Relaxed structures: C2/m BaBiO3(111) on P-4m2 InGaSb2(112) [zincblende (110)]

1 cell of BaBiO3(111) on 1 of InGaSb2(112), with [1-10] along [1-10]; the film is strained by +2.9% and +2.4% in the plane and −2.4% along its normal. The learned potential PET-MAD placed the film on the substrate, for up to three pairs of terminations. DFT then relaxed up to 6 Å on each side of the interface, with the rest of the substrate held and the rest of the film rigid, and the same atoms of each slab alone.

The strained slab of C2/m BaBiO3(111) alone (16 Ba, 16 Bi and 48 O atoms), relaxed in r2SCAN+rVV10:
80
Lattice="6.2857 0 0 0 8.9621 0 0 0 38.4" pbc="T T F"
O 0.231 6.415 7.456
O 3.591 6.533 7.736
Ba 4.934 4.553 8.602
Bi 1.787 2.032 8.733
Bi 1.814 6.488 8.676
Ba 5.05 8.416 8.669
O 1.858 4.324 8.984
O 1.577 8.622 9.011
O 3.712 1.953 9.496
O 6.038 6.366 10.091
O 0.579 2.069 10.438
O 2.9 6.542 10.597
Bi 4.818 1.988 11.642
O 4.939 8.658 11.585
Ba 1.657 4.293 11.709
Bi 4.777 6.498 11.733
Ba 1.596 8.675 11.714
O 4.593 4.366 11.807
O 0.278 6.438 12.869
O 2.87 1.78 12.971
O 3.566 6.741 13.422
O 6.153 2.087 13.526
O 1.897 4.162 14.527
Bi 1.657 2.037 14.696
Ba 4.762 4.27 14.678
Bi 1.657 6.518 14.696
Ba 4.838 8.767 14.713
O 1.416 8.874 14.86
O 3.443 1.989 15.871
O 6.035 6.293 15.973
O 0.445 2.292 16.424
O 3.033 6.6 16.528
O 5.062 8.675 17.529
Bi 4.822 2.069 17.699
Ba 1.718 4.317 17.716
Bi 4.822 6.55 17.699
Ba 1.641 8.783 17.681
O 4.582 4.425 17.862
O 0.323 6.502 18.873
O 2.915 1.843 18.976
O 3.611 6.805 19.427
O 6.198 2.15 19.531
O 1.942 4.226 20.532
Bi 1.701 2.101 20.701
Ba 4.807 4.333 20.683
Bi 1.702 6.582 20.701
Ba 4.883 8.83 20.718
O 1.461 8.938 20.865
O 3.488 2.053 21.876
O 6.08 6.356 21.978
O 0.49 2.356 22.429
O 3.078 6.663 22.533
O 5.107 8.739 23.534
Bi 4.867 2.133 23.704
Ba 1.763 4.381 23.721
Bi 4.867 6.614 23.704
Ba 1.686 8.846 23.686
O 4.627 4.489 23.867
O 0.368 6.566 24.878
O 2.96 1.907 24.981
O 3.656 6.869 25.432
O 6.243 2.214 25.536
O 1.943 4.289 26.566
Bi 1.752 2.161 26.672
Ba 4.881 4.356 26.689
Ba 4.942 8.931 26.686
O 1.566 0.013 26.814
Bi 1.716 6.661 26.767
O 3.643 2.102 27.786
O 5.921 6.564 27.962
O 0.516 2.327 28.315
O 2.783 6.709 28.912
O 4.949 0.045 29.389
O 4.602 4.331 29.424
Bi 4.68 2.165 29.725
Bi 4.717 6.608 29.673
Ba 1.445 0.243 29.76
Ba 1.572 4.119 29.839
O 2.904 2.115 30.67
O 6.281 2.258 30.934

The interface (16 Ba, 16 Bi, 10 Ga, 10 In, 48 O and 20 Sb atoms), relaxed in r2SCAN+rVV10:
120
Lattice="6.2857 0 0 0 8.9621 0 0 0 60.48" pbc="T T F"
Sb 1.496 8.559 7.561
Sb 1.278 4.318 7.712
In 2.678 1.993 8.404
Ga 2.702 6.405 8.468
In 0.081 8.692 10.037
Ga 0.04 4.2 10.085
Sb 4.767 6.367 10.091
Sb 4.758 2.045 10.247
Sb 1.571 4.149 12.299
Ga 3.143 1.987 12.377
In 3.143 6.468 12.377
Sb 1.571 8.787 12.454
Sb 4.714 1.944 14.539
In 0 4.263 14.617
Ga 0 8.745 14.617
Sb 4.714 6.583 14.694
Sb 1.571 8.702 16.779
In 3.143 2.059 16.857
Sb 1.571 4.378 16.934
Ga 3.143 6.54 16.857
Sb 4.714 6.498 19.02
Ga 0 4.336 19.097
In 0 8.817 19.097
Sb 4.714 2.174 19.175
Ga 3.143 2.132 21.337
Sb 1.571 4.294 21.26
In 3.143 6.613 21.337
Sb 1.571 8.932 21.415
Sb 4.694 2.09 23.514
Ga 6.256 8.884 23.541
In 0.056 4.363 23.635
Sb 4.766 6.68 23.617
Sb 1.611 8.757 25.626
In 3.059 2.186 25.808
Ga 3.212 6.628 25.758
Sb 1.562 4.552 26.015
Sb 4.961 2.249 27.893
In 0.038 8.639 27.896
Sb 4.369 6.612 28.129
Ga 6.219 4.67 28.217
O 1.266 8.204 29.537
O 3.992 2.326 29.637
O 0.579 4.632 29.947
Bi 6.206 2.3 30.896
Ba 3.062 4.519 30.882
Bi 6.258 7.138 30.908
Ba 3.105 0.218 31.008
O 5.723 0.206 31.524
O 1.737 2.446 32.124
O 4.248 6.604 32.194
O 4.958 3.007 32.431
O 1.282 6.963 32.636
O 3.259 0.104 33.835
Bi 3.074 2.475 33.916
Bi 3.105 6.917 33.904
Ba 6.271 4.72 33.966
Ba 6.216 0.148 34.056
O 2.796 4.774 34.113
O 4.902 6.868 35.097
O 1.208 2.209 35.199
O 1.904 7.171 35.65
O 4.492 2.516 35.754
O 0.235 4.592 36.755
Ba 3.177 0.234 36.942
Bi 6.281 2.467 36.924
Ba 3.1 4.699 36.906
Bi 6.281 6.948 36.924
O 6.041 0.342 37.088
O 1.781 2.418 38.099
O 4.374 6.722 38.202
O 5.069 2.721 38.653
O 1.371 7.029 38.757
O 3.401 0.142 39.758
Ba 6.266 0.25 39.909
Bi 3.161 2.499 39.927
Ba 0.056 4.747 39.944
Bi 3.16 6.98 39.927
O 2.92 4.855 40.09
O 4.947 6.931 41.102
O 1.253 2.273 41.204
O 1.949 7.234 41.655
O 4.537 2.58 41.759
O 0.28 4.655 42.76
Ba 3.222 0.298 42.947
Bi 0.04 2.53 42.929
Ba 3.145 4.763 42.911
Bi 0.04 7.012 42.929
O 6.085 0.405 43.093
O 1.826 2.482 44.104
O 4.419 6.786 44.206
O 5.114 2.785 44.658
O 1.416 7.093 44.762
O 3.446 0.206 45.762
Ba 0.025 0.314 45.914
Bi 3.206 2.562 45.932
Ba 0.101 4.811 45.949
Bi 3.205 7.043 45.932
O 2.965 4.918 46.095
O 4.992 6.995 47.107
O 1.298 2.337 47.209
O 1.994 7.298 47.66
O 4.581 2.644 47.764
O 0.295 4.708 48.807
Ba 3.251 0.415 48.894
Bi 0.073 2.578 48.94
Ba 3.177 4.738 48.899
Bi 0.052 7.085 48.922
O 6.176 0.424 49.02
O 1.975 2.518 50.044
O 4.248 6.968 49.965
O 5.164 2.731 50.604
O 1.217 7.16 51.055
O 3.196 0.247 51.722
Bi 3.209 7.057 51.745
O 2.865 4.94 51.757
Ba 6.082 0.401 51.934
Bi 2.819 2.583 52.025
Ba 6.229 4.817 51.951
O 0.964 2.55 52.856
O 4.857 6.999 52.909

The strained slab of C2/m BaBiO3(111) alone (16 Ba, 16 Bi and 48 O atoms), relaxed in r2SCAN+rVV10:
80
Lattice="6.2857 0 0 0 8.9621 0 0 0 36" pbc="T T F"
O 4.654 2.534 6.517
O 2.257 6.972 6.586
Bi 0.394 6.933 7.4
Ba 3.423 0.157 7.509
Ba 3.276 4.701 7.513
O 6.282 0.315 7.74
Bi 0.005 2.465 7.678
O 0.34 4.59 7.71
O 1.986 2.353 8.367
O 4.351 6.803 8.835
O 5.219 2.554 9.448
O 1.234 6.999 9.373
O 3.313 0.149 10.411
Ba 6.243 0.141 10.525
Bi 3.167 2.432 10.514
Ba 0.031 4.778 10.525
Bi 3.137 6.944 10.489
O 2.924 4.805 10.611
O 4.911 6.876 11.67
O 1.217 2.217 11.773
O 1.913 7.179 12.224
O 4.5 2.524 12.328
O 0.244 4.6 13.329
Ba 3.186 0.242 13.515
Bi 0.004 2.475 13.498
Ba 3.109 4.707 13.48
Bi 0.004 6.956 13.498
O 6.049 0.35 13.661
O 1.79 2.426 14.673
O 4.383 6.73 14.775
O 5.078 2.729 15.226
O 1.38 7.037 15.33
O 3.409 0.15 16.331
Ba 6.274 0.258 16.483
Bi 3.17 2.507 16.5
Ba 0.065 4.755 16.518
Bi 3.169 6.988 16.5
O 2.929 4.863 16.664
O 4.956 6.939 17.675
O 1.262 2.281 17.778
O 1.958 7.242 18.229
O 4.545 2.588 18.333
O 0.289 4.663 19.334
Ba 3.231 0.306 19.52
Bi 0.049 2.538 19.503
Ba 3.154 4.771 19.485
Bi 0.049 7.02 19.503
O 6.094 0.413 19.666
O 1.835 2.49 20.678
O 4.428 6.794 20.78
O 5.123 2.793 21.231
O 1.425 7.101 21.335
O 3.454 0.214 22.336
Ba 0.034 0.322 22.487
Bi 3.215 2.57 22.505
Ba 0.11 4.819 22.523
Bi 3.214 7.051 22.505
O 2.974 4.926 22.669
O 5.001 7.003 23.68
O 1.307 2.345 23.782
O 2.003 7.306 24.234
O 4.59 2.652 24.338
O 0.304 4.716 25.381
Ba 3.26 0.423 25.468
Bi 0.082 2.586 25.513
Ba 3.186 4.746 25.472
Bi 0.061 7.093 25.495
O 6.185 0.432 25.594
O 4.257 6.976 26.538
O 1.984 2.526 26.617
O 5.172 2.739 27.177
O 1.226 7.168 27.628
O 3.205 0.255 28.295
O 2.874 4.948 28.331
Bi 3.218 7.065 28.319
Ba 6.091 0.409 28.508
Ba 6.238 4.825 28.524
Bi 2.828 2.591 28.598
O 0.973 2.558 29.429
O 4.866 7.007 29.483
